Relaxed structures: R-3c Ga2O3(10-11) on P63mc BeO(10-10)

1 cell of Ga2O3(10-11) on 2 of BeO(10-10), with [1-210] along [1-21-3]; the film is strained by +4.0% and −3.7% in the plane and +0.0% along its normal. The learned potential PET-MAD placed the film on the substrate, for up to three pairs of terminations. DFT then relaxed up to 6 Å on each side of the interface, with the rest of the substrate held and the rest of the film rigid, and the same atoms of each slab alone.

The strained slab of R-3c Ga2O3(10-11) alone (18 Ga and 27 O atoms), relaxed in r2SCAN+rVV10:
45
Lattice="2.6887 4.3662 0 -2.6887 4.3662 0 0 0 32" pbc="T T F"
O -0.507 2.997 6.931
Ga 0.744 4.072 7.627
O 2.546 4.532 7.702
Ga 0.774 7.28 8.076
O -0.066 5.621 8.314
O 0.993 3.021 9.208
Ga -1.954 5.525 9.221
O -1.496 3.662 9.821
Ga 0.443 4.26 10.457
O 1.984 5.46 10.588
O -0.604 5.748 11.099
Ga 0.904 6.914 11.401
O 0.228 3.221 11.977
Ga 0.606 1.294 12.344
O 0.321 8.156 12.707
O 1.403 5.805 13.146
Ga 1.093 3.938 13.509
O -1.242 6.351 13.941
Ga 0.753 7.062 14.411
O -0.391 3.862 14.764
O 2.325 4.164 15.197
Ga -1.504 5.332 15.55
O 0.495 6.042 16.015
Ga 0.843 4.087 16.453
O 0.531 2.221 16.817
O -1.076 4.237 17.256
Ga -1.386 2.369 17.619
O 1.656 4.782 18.052
Ga -1.726 5.493 18.522
O -0.181 6.659 18.875
O -0.154 2.595 19.307
Ga 1.394 3.763 19.66
O -1.976 4.452 20.073
Ga 1.098 6.879 20.596
O 0.78 5.031 20.936
O -0.77 7.043 21.42
Ga -1.121 5.163 21.575
O -0.698 3.29 22.138
Ga 1.342 3.93 22.787
O 0.183 0.72 22.861
O 0.457 5.452 23.659
Ga -0.987 2.507 23.854
O 0.89 2.727 24.286
Ga -1.269 5.335 24.402
O -1.615 3.723 25.073
